Relaxed structures from a DFT study of these cases:
- Cu on Ga's site with added H near the interface of amorphous Al2O3 on amorphous InGaZnO4
- Cu on Ga's site near the interface of amorphous Al2O3 on amorphous InGaZnO4

They can include metastable forms and reference structures, such as a clean host or a free molecule. Learned potentials proposed many of the starting structures, and made any amorphous part.

A periodic cell (Al52CuGa19HIn20O158Zn20, net moment 1 μB), relaxed in r2SCAN:
271
Lattice="11 0 0 0 11 0 0 0 25.6374" pbc="T T T"
O 7.591 9.475 0.236
Ga 8.293 3.727 0.324
O 0.287 9.913 0.262
In 2.578 3.934 0.501
Zn 6.916 0.235 0.661
Zn 3.571 0.515 0.677
O 5.718 7.177 0.663
Ga 5.701 5.29 1.088
O 8.979 5.305 1.083
In 3.587 7.5 1.086
O 1.399 7.706 1.129
In 9.423 9.079 1.087
O 5.877 3.213 1.187
In 10.956 6.132 1.157
O 3.847 5.374 1.319
O 3.096 2.182 1.628
O 9.066 2.639 1.63
O 3.361 9.779 1.579
Zn 10.968 2.875 1.657
O 0.408 0.958 1.769
Zn 1.487 9.622 1.855
O 0.924 4.452 2.173
O 5.793 0.264 2.304
O 9.663 7.502 2.543
Ga 5.817 2.078 2.575
O 8.831 10.539 2.556
O 6.406 5.541 2.879
Zn 8.455 5.767 2.943
Ga 10.406 0.276 3.144
O 4.324 7.688 3.102
Ga 2.862 1.983 3.421
Zn 8.851 2.815 3.542
O 0.432 9.689 3.513
In 4.328 9.866 3.462
O 1.099 6.695 3.699
O 7.159 2.012 3.85
O 4.609 2.643 3.888
Zn 5.01 4.656 3.988
Ga 1.353 4.847 3.954
Ga 10.764 7.935 3.976
O 2.923 0.31 4.124
In 7.465 10.889 4.246
O 1.649 2.968 4.342
O 9.317 4.514 4.258
Zn 2.913 7.097 4.304
In 6.055 7.309 4.322
O 6.078 9.378 4.445
O 10.093 1.417 4.548
O 3.217 5.154 4.549
Zn 1.64 10.14 5.04
O 7.937 6.893 5.059
O 3.005 8.802 5.175
Ga 5.718 2.357 5.513
O 6.169 4.17 5.546
Zn 0.093 2.875 5.62
O 8.804 10.062 5.658
O 10.685 8.064 5.772
O 0.824 4.841 5.859
O 6.615 0.859 6.017
In 8.254 4.97 5.968
O 5.061 6.788 6.14
In 2.765 3.964 6.316
O 4.109 2.251 6.552
In 9.821 0.482 6.737
Zn 0.306 6.468 6.724
In 8.711 8.201 6.682
O 0.887 10.675 6.754
In 3.901 8.255 6.988
Zn 2.728 0.847 7.105
O 1.466 2.453 7.135
O 9.695 2.594 7.055
Zn 5.604 5.347 7.396
O 9.431 6.219 7.391
O 4.162 10.357 7.393
O 1.769 7.572 7.654
O 7.398 4.431 7.812
O 7.004 8.766 7.844
In 6.373 10.796 7.768
Ga 0.83 9.182 7.875
O 3.927 4.457 7.982
O 8.408 0.399 8.36
In 8.037 2.554 8.51
Ga 4.341 2.685 8.495
O 10.114 8.873 8.48
O 6.017 1.877 8.605
In 0.228 3.014 8.743
Zn 8.535 5.491 9.02
O 3.278 1.154 9.137
O 4.173 8.281 9.102
O 5.837 6.041 9.298
Ga 3.85 10.176 9.3
O 10.888 1.024 9.351
O 1.921 9.695 9.365
O 9.463 3.819 9.629
Zn 2.24 7.577 9.651
In 6.265 8.072 9.678
O 5.646 10.418 9.931
Zn 1.564 0.486 10.023
O 1.668 3.764 10.017
Ga 9.884 7.928 10.065
O 8.263 7.012 10.21
In 9.299 0.206 10.371
O 4.529 3.354 10.354
Ga 4.598 5.25 10.378
Zn 5.95 1.51 10.545
O 7.904 1.754 10.643
O 0.42 7.075 10.624
O 3.051 6.26 10.783
Ga 2.888 2.856 11.168
O 9.436 9.354 11.228
In 1.27 5.228 11.578
O 2.125 1.263 11.666
In 9.141 3.041 11.694
O 3.536 9.404 11.753
Cu 4.266 7.515 11.892
Zn 7.392 6.332 11.965
O 6.005 8.412 11.96
O 5.335 5.894 12.05
H 0.461 7.806 12.13
Zn 5.277 10.308 12.117
O 5.2 1.224 12.265
O 10.931 3.693 12.293
O 8.058 4.63 12.427
O 10.076 0.972 12.458
O 2.855 4.039 12.542
Ga 0.864 1.169 12.975
O 0.295 8.22 13.029
Ga 9.553 8.936 13.028
O 8.223 7.679 13.317
Ga 2.6 9.338 13.303
Zn 4.325 4.804 13.426
O 0.775 5.561 13.632
O 2.704 7.504 13.619
Ga 5.962 1.996 13.701
O 7.836 2.203 13.762
Ga 6.61 8.419 13.797
O 1.497 10.67 13.924
O 5.872 3.796 14.014
O 6.335 10.21 14.049
Al 0.075 4.013 14.082
Al 7.715 4.091 14.071
O 0.791 2.37 14.326
Al 0.937 7.072 14.412
O 9.555 9.98 14.524
In 9.322 1.091 14.779
O 9.422 3.917 14.832
O 7.424 5.596 15.053
O 3.316 9.365 15.133
O 4.077 5.756 15.245
O 5.719 7.625 15.249
O 10.336 7.285 15.327
O 5.338 1.447 15.393
Al 3.558 7.555 15.371
Al 2.011 10.433 15.699
Al 6.212 10.926 15.667
O 3.053 3.415 15.772
Al 5.778 5.771 15.833
Al 8.806 6.468 15.83
O 1.925 6.817 15.873
Al 9.916 8.942 15.935
O 0.664 4.247 16.002
Al 1.379 2.517 16.056
Al 2.41 5.066 16.064
O 7.853 0.342 16.214
O 2.242 1.022 16.296
O 8.301 8.18 16.316
Al 4.591 2.794 16.385
O 0.511 9.646 16.362
O 10.489 1.901 16.481
Al 9.791 3.618 16.661
O 5.706 4.162 16.749
O 5.607 9.736 16.809
Al 6.63 8.223 16.946
O 8.964 5.233 17.139
O 8.052 2.887 17.209
O 3.936 7.675 17.282
O 6.596 6.413 17.408
Al 7.272 4.443 17.567
O 2.745 10.176 17.667
Al 7.904 1.217 17.758
O 2.521 5.193 17.844
Al 4.218 9.316 17.819
O 4.287 1.978 17.913
O 1.525 2.605 18.039
Al 2.634 1.086 18.139
Al 0.981 9.595 18.101
Al 2.71 6.875 18.313
O 10.314 3.552 18.483
O 6.493 0.578 18.626
Al 10.88 1.82 18.638
O 1.383 7.973 18.597
O 10.214 9.127 18.61
Al 1.165 4.318 18.668
O 6.831 8.537 18.718
O 0.885 0.236 18.815
O 9.317 0.858 18.76
O 0.141 5.772 18.916
Al 9.468 5.076 19.227
Al 7.229 6.808 19.162
O 7.493 4.776 19.305
Al 10.704 7.468 19.309
O 8.963 6.854 19.375
Al 5.128 1.55 19.451
O 4.574 9.358 19.607
Al 9.476 10.342 19.664
Al 6.398 9.999 19.779
O 3.343 0.913 19.87
O 3.468 6.743 19.925
O 0.455 1.943 20.438
O 6.008 2.825 20.444
O 1.896 4.245 20.355
O 5.966 6.411 20.356
O 7.992 10.233 20.526
Al 0.982 0.224 20.716
Al 4.848 7.778 20.73
Al 6.172 4.643 20.78
O 2.081 9.782 20.847
O 5.566 0.378 20.861
Al 3.773 10.502 20.929
O 9.791 4.711 20.951
O 0.116 7.498 21.036
Al 2.967 5.489 21.054
O 10.449 10.406 21.091
O 6.205 8.802 21.448
Al 1.31 3.005 21.491
O 4.394 4.587 21.631
Al 6.606 1.674 21.812
Al 0.07 5.793 21.828
Al 1.678 8.191 21.781
O 3.623 8.242 22.005
Al 7.596 9.628 22.137
O 8.277 2.343 22.25
O 1.842 6.286 22.158
O 7.205 4.864 22.298
Al 8.887 4.197 22.396
O 1.011 0.503 22.53
O 2.712 2.467 22.504
O 0.448 3.978 22.652
O 3.876 10.938 22.749
Al 4.158 3.39 22.919
Al 10.619 10.261 22.876
O 6.985 0.111 23.005
O 9.067 9.085 22.988
O 5.626 2.421 23.121
O 9.795 5.945 23.1
Al 2.483 0.863 23.313
O 0.785 8.886 23.285
O 5.037 6.433 23.61
Al 4.156 7.902 23.636
Al 6.592 5.755 23.714
Al 5.353 10.822 23.734
Al 9.286 7.471 23.768
Al 8.714 1.722 23.871
O 10.01 0.532 24.194
O 9.321 3.536 24.21
O 7.59 7.164 24.201
Al 0.105 3.926 24.345
O 5.374 9.119 24.253
O 4.069 3.482 24.689
O 2.839 8.041 24.767
O 2.155 0.529 24.971
Al 5.723 2.652 25.019
Al 1.056 8.401 25.02
O 6.696 4.595 25.097
O 5.197 0.815 25.209
O 7.51 1.945 25.178
O 1.008 5.143 25.215
O 10.274 7.672 25.234
Al 6.571 8.218 25.212
O 0.585 2.57 25.366
Al 0.453 0.739 25.526

A periodic cell (Al52CuGa19HIn20O158Zn20, net moment 1 μB), relaxed in r2SCAN:
271
Lattice="11 0 0 0 11 0 0 0 25.6374" pbc="T T T"
O 7.592 9.478 0.241
Ga 8.291 3.728 0.322
O 0.284 9.915 0.26
In 2.577 3.939 0.501
Zn 6.903 0.236 0.648
Zn 3.57 0.521 0.674
O 5.72 7.181 0.66
Ga 5.702 5.295 1.087
O 8.982 5.306 1.077
In 10.959 6.133 1.15
In 3.588 7.508 1.081
O 1.399 7.709 1.125
In 9.423 9.081 1.093
O 5.879 3.216 1.185
O 3.848 5.382 1.314
O 3.096 2.187 1.626
O 9.063 2.643 1.63
O 3.361 9.781 1.573
Zn 10.966 2.877 1.653
O 0.406 0.96 1.767
Zn 1.488 9.626 1.85
O 0.927 4.453 2.168
O 5.776 0.269 2.283
O 9.674 7.5 2.543
Ga 5.826 2.077 2.572
O 8.845 10.53 2.578
O 6.419 5.546 2.874
Zn 8.471 5.761 2.938
O 4.345 7.7 3.093
Ga 10.419 0.28 3.153
Ga 2.877 1.989 3.422
In 4.347 9.879 3.448
Zn 8.859 2.812 3.545
O 0.447 9.692 3.515
O 1.118 6.699 3.691
O 7.169 1.998 3.843
O 4.625 2.648 3.888
Ga 1.367 4.85 3.947
Zn 5.033 4.66 3.997
Ga 10.782 7.934 3.972
O 2.937 0.315 4.126
O 1.664 2.974 4.339
O 9.328 4.512 4.258
Zn 2.933 7.099 4.29
In 6.083 7.319 4.298
In 7.498 10.892 4.275
O 6.095 9.39 4.447
O 3.235 5.16 4.538
O 10.103 1.423 4.553
Zn 1.653 10.142 5.041
O 7.962 6.903 5.051
O 3.021 8.804 5.161
Ga 5.741 2.361 5.515
O 6.203 4.169 5.537
Zn 0.1 2.879 5.619
O 8.833 10.076 5.695
O 10.71 8.066 5.768
O 0.838 4.846 5.851
O 6.653 0.873 6.03
In 8.265 4.98 5.965
O 5.106 6.795 6.126
In 2.782 3.969 6.304
O 4.133 2.263 6.546
Zn 0.336 6.476 6.717
In 8.734 8.2 6.678
In 9.861 0.477 6.794
O 0.921 10.666 6.769
In 3.974 8.294 6.944
Zn 2.754 0.871 7.086
O 1.479 2.457 7.124
O 9.716 2.591 7.074
Zn 5.622 5.378 7.423
O 9.457 6.227 7.389
O 4.189 10.387 7.358
O 1.806 7.569 7.668
O 7.416 4.453 7.818
In 6.416 10.812 7.78
O 7.042 8.776 7.863
Ga 0.885 9.181 7.898
O 3.945 4.474 7.952
O 8.435 0.401 8.404
In 8.056 2.572 8.52
Ga 4.375 2.721 8.495
O 10.161 8.863 8.483
O 6.043 1.901 8.598
In 0.259 3.001 8.753
Zn 8.561 5.505 9.016
O 3.302 1.179 9.127
O 4.241 8.326 9.057
O 10.914 0.998 9.332
O 5.854 6.072 9.32
Ga 3.886 10.227 9.261
O 1.977 9.688 9.382
O 9.498 3.837 9.634
Zn 2.455 7.573 9.596
In 6.293 8.103 9.707
O 5.651 10.467 9.914
Zn 1.593 0.487 10.026
O 1.693 3.71 10.043
Ga 9.845 8.005 10.074
O 8.297 7.024 10.214
In 9.33 0.246 10.427
O 4.574 3.393 10.35
Ga 4.633 5.299 10.437
Zn 5.974 1.474 10.542
O 7.916 1.785 10.648
O 3.004 6.17 10.7
O 0.374 7.116 10.758
Ga 2.97 2.832 11.172
O 9.596 9.393 11.287
In 1.355 5.153 11.632
H 0.51 7.572 11.634
O 2.15 1.269 11.658
In 9.155 3.072 11.695
O 3.505 9.395 11.847
O 6.117 8.488 11.887
Zn 7.446 6.369 11.992
O 5.383 5.948 12.089
Cu 4.37 7.631 12.138
Zn 5.166 10.342 12.235
O 5.171 1.27 12.257
O 10.973 3.643 12.309
O 10.075 1.003 12.448
O 8.104 4.662 12.452
O 2.911 3.998 12.579
Ga 0.875 1.213 12.953
Ga 9.743 8.947 13.092
O 0.503 8.264 13.223
O 8.32 7.734 13.301
Ga 2.348 9.153 13.271
Zn 4.339 4.881 13.44
O 3.039 7.348 13.495
O 0.686 5.566 13.623
Ga 5.941 2.037 13.693
O 7.816 2.205 13.747
Ga 6.691 8.452 13.772
O 1.466 10.711 13.876
O 5.883 3.834 14.027
O 6.294 10.217 14.042
Al 0.059 3.991 14.105
Al 7.725 4.095 14.079
O 0.774 2.358 14.352
Al 0.733 7.013 14.524
O 9.529 10.003 14.567
In 9.316 1.116 14.782
O 9.411 3.849 14.854
O 7.442 5.603 15.058
O 3.137 9.271 15.089
O 5.734 7.626 15.213
O 4.099 5.721 15.307
Al 3.588 7.524 15.295
O 5.325 1.462 15.38
O 10.248 7.276 15.47
Al 1.937 10.446 15.616
Al 6.192 10.939 15.658
O 3.043 3.4 15.784
Al 5.797 5.742 15.832
O 1.937 6.798 15.769
O 0.66 4.251 16.001
Al 8.71 6.501 15.954
Al 9.856 8.988 16.014
Al 1.377 2.507 16.072
Al 2.425 5.058 16.058
O 7.832 0.342 16.212
O 2.229 0.999 16.294
O 8.228 8.236 16.342
Al 4.581 2.784 16.393
O 0.477 9.67 16.364
O 10.489 1.89 16.514
Al 9.778 3.597 16.681
O 5.712 4.139 16.768
O 5.55 9.753 16.783
Al 6.549 8.23 16.93
O 8.047 2.86 17.235
O 8.936 5.201 17.173
O 3.939 7.673 17.27
O 6.609 6.41 17.39
Al 7.259 4.396 17.603
O 2.735 10.181 17.704
Al 7.888 1.191 17.767
O 2.499 5.212 17.833
Al 4.193 9.315 17.826
O 4.277 1.962 17.914
O 1.524 2.6 18.04
Al 2.626 1.066 18.137
Al 0.989 9.6 18.084
Al 2.72 6.882 18.316
O 10.31 3.546 18.494
O 6.474 0.561 18.63
Al 10.869 1.81 18.631
O 1.372 7.964 18.567
O 10.194 9.12 18.573
Al 1.153 4.317 18.661
O 6.771 8.531 18.706
O 0.863 0.229 18.82
O 9.303 0.844 18.765
O 0.122 5.769 18.905
Al 9.454 5.076 19.224
Al 7.208 6.814 19.153
O 7.475 4.771 19.323
Al 10.696 7.464 19.289
O 8.945 6.86 19.352
Al 5.111 1.542 19.457
O 4.555 9.358 19.618
Al 9.472 10.327 19.657
Al 6.379 9.994 19.782
O 3.328 0.915 19.881
O 3.458 6.745 19.929
O 1.886 4.248 20.348
O 0.444 1.941 20.437
O 5.993 2.824 20.443
O 5.952 6.411 20.352
O 7.985 10.202 20.512
Al 0.97 0.222 20.713
Al 4.838 7.78 20.733
Al 6.159 4.644 20.785
O 2.065 9.777 20.846
O 5.559 0.375 20.866
O 9.775 4.721 20.949
Al 3.755 10.497 20.931
O 0.108 7.498 21.017
Al 2.954 5.489 21.056
O 10.439 10.396 21.086
Al 1.301 3.005 21.484
O 6.193 8.798 21.455
O 4.382 4.589 21.633
Al 6.598 1.675 21.81
Al 0.058 5.797 21.821
Al 1.667 8.19 21.777
O 3.612 8.242 22.006
Al 7.59 9.624 22.133
O 8.27 2.346 22.246
O 1.827 6.288 22.155
O 7.195 4.867 22.3
Al 8.878 4.199 22.395
O 1.002 0.497 22.528
O 2.7 2.469 22.505
O 0.436 3.979 22.644
O 3.864 10.936 22.748
Al 4.148 3.389 22.919
Al 10.61 10.258 22.873
O 6.983 0.111 22.999
O 9.059 9.085 22.988
O 5.619 2.423 23.118
O 9.79 5.95 23.099
Al 2.472 0.864 23.311
O 0.773 8.88 23.282
O 5.032 6.439 23.608
Al 4.152 7.908 23.634
Al 6.586 5.761 23.715
Al 5.347 10.826 23.725
Al 9.282 7.474 23.77
Al 8.709 1.724 23.867
O 10.003 0.532 24.191
O 9.315 3.538 24.206
O 7.586 7.168 24.2
Al 0.101 3.927 24.339
O 5.372 9.125 24.253
O 4.066 3.485 24.689
O 2.836 8.05 24.764
O 2.149 0.532 24.97
Al 5.72 2.656 25.017
Al 1.052 8.404 25.017
O 6.693 4.599 25.096
O 5.192 0.82 25.199
O 7.505 1.947 25.174
O 1.008 5.143 25.208
O 10.271 7.674 25.236
Al 6.57 8.225 25.211
O 0.576 2.571 25.361
Al 0.448 0.741 25.524

A periodic cell (Al52CuGa19HIn20O158Zn20, net moment 1 μB), relaxed in r2SCAN:
271
Lattice="11 0 0 0 11 0 0 0 25.6374" pbc="T T T"
O 7.589 9.484 0.24
Ga 8.293 3.728 0.315
O 0.281 9.918 0.253
In 2.578 3.947 0.506
Zn 6.896 0.238 0.657
Zn 3.564 0.533 0.683
O 5.72 7.186 0.65
Ga 5.704 5.302 1.076
O 8.988 5.308 1.062
In 10.962 6.138 1.139
In 3.596 7.524 1.081
O 1.404 7.715 1.119
In 9.422 9.092 1.084
O 5.872 3.224 1.178
O 3.85 5.392 1.317
O 3.087 2.194 1.641
O 9.066 2.649 1.628
O 3.355 9.805 1.602
Zn 10.971 2.884 1.65
O 0.403 0.964 1.761
Zn 1.483 9.633 1.842
O 0.93 4.464 2.163
O 5.777 0.281 2.298
O 9.669 7.505 2.523
Ga 5.823 2.091 2.567
O 8.842 10.537 2.58
O 6.43 5.559 2.858
Zn 8.476 5.762 2.92
Ga 10.418 0.291 3.149
O 4.368 7.718 3.081
Ga 2.877 2.007 3.44
Zn 8.871 2.828 3.544
O 0.443 9.701 3.505
In 4.335 9.9 3.48
O 1.119 6.715 3.676
O 7.171 2.031 3.834
O 4.628 2.677 3.878
Ga 1.364 4.871 3.945
Zn 5.033 4.691 3.979
Ga 10.769 7.939 3.952
O 2.936 0.353 4.201
O 9.351 4.532 4.246
O 1.656 3.002 4.34
Zn 2.942 7.111 4.258
In 6.113 7.345 4.276
In 7.504 10.918 4.278
O 10.112 1.437 4.549
O 3.237 5.179 4.534
O 6.098 9.416 4.462
O 7.981 6.932 5.047
Zn 1.627 10.112 5.045
O 3.032 8.817 5.126
Ga 5.766 2.406 5.49
O 6.218 4.215 5.519
Zn 0.11 2.91 5.617
O 10.701 8.101 5.739
O 8.832 10.12 5.718
O 0.851 4.898 5.861
O 6.675 0.926 6.025
In 8.303 5.01 5.96
O 5.111 6.797 6.083
In 2.792 4.031 6.324
O 4.155 2.329 6.524
Zn 0.33 6.534 6.709
In 8.754 8.239 6.693
In 9.898 0.511 6.803
O 0.965 10.698 6.784
In 3.997 8.296 6.907
Zn 2.775 0.919 6.962
O 1.491 2.52 7.126
O 9.723 2.633 7.056
O 4.25 10.4 7.255
Zn 5.661 5.374 7.354
O 9.458 6.266 7.388
O 1.828 7.651 7.596
In 6.461 10.829 7.748
O 7.443 4.451 7.795
O 7.036 8.793 7.856
O 3.981 4.509 7.984
Ga 0.924 9.254 7.981
O 8.455 0.41 8.391
In 8.075 2.577 8.527
Ga 4.386 2.724 8.481
O 10.197 8.924 8.512
O 6.055 1.906 8.61
In 0.247 3.114 8.735
O 3.32 1.194 8.999
Zn 8.541 5.548 9.018
O 4.188 8.33 9.028
Ga 3.905 10.265 9.11
O 5.92 6.092 9.248
O 10.896 1.087 9.284
O 2.023 9.821 9.442
Zn 2.339 7.315 9.463
O 9.47 3.863 9.637
In 6.275 8.121 9.697
Zn 1.621 0.694 9.909
O 5.615 10.455 9.909
O 1.682 3.856 10.018
Ga 10.016 7.918 10.089
O 8.337 7.078 10.224
Ga 4.725 5.254 10.343
In 9.382 0.194 10.4
O 4.549 3.373 10.361
O 0.511 6.914 10.37
Zn 5.987 1.49 10.55
O 7.942 1.739 10.644
O 3.166 6.223 10.752
H 2.72 9.562 11.058
Ga 2.888 2.994 11.202
O 9.753 9.354 11.28
O 2.166 1.359 11.61
In 1.252 5.329 11.635
In 9.192 3.033 11.683
O 3.315 9.38 11.817
Cu 4.332 7.455 11.888
O 5.496 5.9 12
Zn 7.562 6.352 11.975
O 5.963 8.517 11.95
Zn 5.195 10.33 12.176
O 5.17 1.234 12.254
O 0.009 3.639 12.287
O 10.103 0.995 12.404
O 8.147 4.627 12.452
O 2.839 4.15 12.6
Ga 0.899 1.199 12.921
Ga 9.78 8.931 13.086
O 8.295 7.768 13.256
Zn 4.356 4.939 13.405
O 0.493 8.243 13.43
Ga 2.264 9.011 13.377
O 3.173 7.357 13.516
Ga 5.928 2.025 13.691
O 7.799 2.175 13.74
O 0.566 5.584 13.654
Ga 6.662 8.443 13.782
O 1.507 10.704 13.838
O 5.877 3.835 13.995
Al 0.057 3.959 14.088
Al 7.735 4.071 14.071
O 6.265 10.207 14.055
O 0.769 2.322 14.346
O 9.512 10.004 14.553
Al 0.625 6.955 14.664
In 9.311 1.115 14.787
O 9.41 3.767 14.856
O 7.455 5.584 15.052
O 3.09 9.239 15.14
O 5.718 7.605 15.223
O 4.108 5.687 15.325
Al 3.605 7.496 15.303
O 5.327 1.459 15.383
O 10.184 7.253 15.623
Al 1.902 10.449 15.597
Al 6.185 10.931 15.664
O 3.042 3.368 15.787
Al 5.809 5.706 15.822
O 1.944 6.756 15.78
O 0.662 4.226 15.998
Al 9.81 9.007 16.027
Al 1.373 2.484 16.072
Al 2.441 5.025 16.064
Al 8.618 6.513 16.067
O 7.83 0.319 16.219
O 2.229 0.978 16.3
O 8.164 8.285 16.331
Al 4.577 2.762 16.404
O 0.445 9.689 16.365
O 10.5 1.863 16.53
Al 9.783 3.567 16.683
O 5.718 4.116 16.775
O 5.516 9.758 16.789
Al 6.497 8.232 16.93
O 8.048 2.817 17.246
O 8.923 5.15 17.193
O 3.955 7.654 17.287
O 6.663 6.401 17.359
Al 7.259 4.339 17.622
O 2.719 10.172 17.74
Al 7.883 1.155 17.779
O 2.506 5.186 17.84
Al 4.172 9.306 17.839
O 4.275 1.942 17.924
O 1.526 2.581 18.047
Al 2.62 1.048 18.147
Al 0.976 9.592 18.079
Al 2.714 6.862 18.311
O 10.312 3.525 18.499
O 1.363 7.949 18.544
O 6.465 0.538 18.641
Al 10.864 1.79 18.632
O 10.184 9.106 18.574
Al 1.154 4.296 18.664
O 6.738 8.508 18.709
O 0.847 0.215 18.832
O 9.296 0.825 18.776
O 0.123 5.749 18.901
Al 7.201 6.799 19.15
Al 9.454 5.056 19.214
O 7.46 4.753 19.331
O 8.941 6.842 19.321
Al 10.695 7.447 19.273
Al 5.102 1.523 19.468
O 4.544 9.348 19.63
Al 9.469 10.309 19.665
Al 6.368 9.976 19.789
O 3.321 0.905 19.895
O 3.443 6.738 19.931
O 5.939 6.397 20.343
O 0.438 1.93 20.443
O 5.983 2.811 20.447
O 1.883 4.237 20.353
O 7.979 10.173 20.511
Al 0.962 0.212 20.718
Al 4.83 7.769 20.732
Al 6.149 4.633 20.787
O 5.556 0.361 20.877
O 9.764 4.719 20.944
O 2.054 9.766 20.85
Al 3.744 10.481 20.941
O 0.101 7.487 21.005
Al 2.946 5.481 21.059
O 10.431 10.388 21.096
Al 1.296 2.995 21.487
O 6.188 8.781 21.462
O 4.376 4.582 21.636
Al 6.593 1.667 21.812
Al 0.051 5.79 21.815
Al 1.657 8.18 21.774
O 3.605 8.239 22.005
Al 7.583 9.614 22.137
O 8.262 2.342 22.245
O 1.819 6.283 22.156
O 7.189 4.862 22.298
Al 8.871 4.193 22.392
O 0.998 0.487 22.535
O 2.693 2.464 22.513
O 0.427 3.974 22.639
O 3.858 10.929 22.756
Al 4.142 3.382 22.922
Al 10.604 10.252 22.879
O 6.984 0.107 23.002
O 9.055 9.081 22.994
O 5.611 2.413 23.121
O 9.787 5.945 23.097
Al 2.468 0.859 23.316
O 0.766 8.87 23.279
O 5.029 6.441 23.603
Al 4.154 7.914 23.631
Al 6.583 5.763 23.71
Al 5.345 10.831 23.728
Al 9.284 7.469 23.77
Al 8.703 1.719 23.866
O 9.997 0.53 24.194
O 9.312 3.535 24.203
O 7.585 7.167 24.197
Al 0.098 3.929 24.335
O 5.375 9.128 24.25
O 4.063 3.486 24.691
O 2.842 8.065 24.766
O 2.148 0.535 24.977
Al 5.717 2.657 25.017
Al 1.054 8.405 25.014
O 6.693 4.602 25.09
O 5.189 0.82 25.206
O 7.502 1.949 25.176
O 1.011 5.145 25.2
O 10.272 7.675 25.234
Al 6.574 8.229 25.206
O 0.574 2.574 25.358
Al 0.444 0.746 25.521
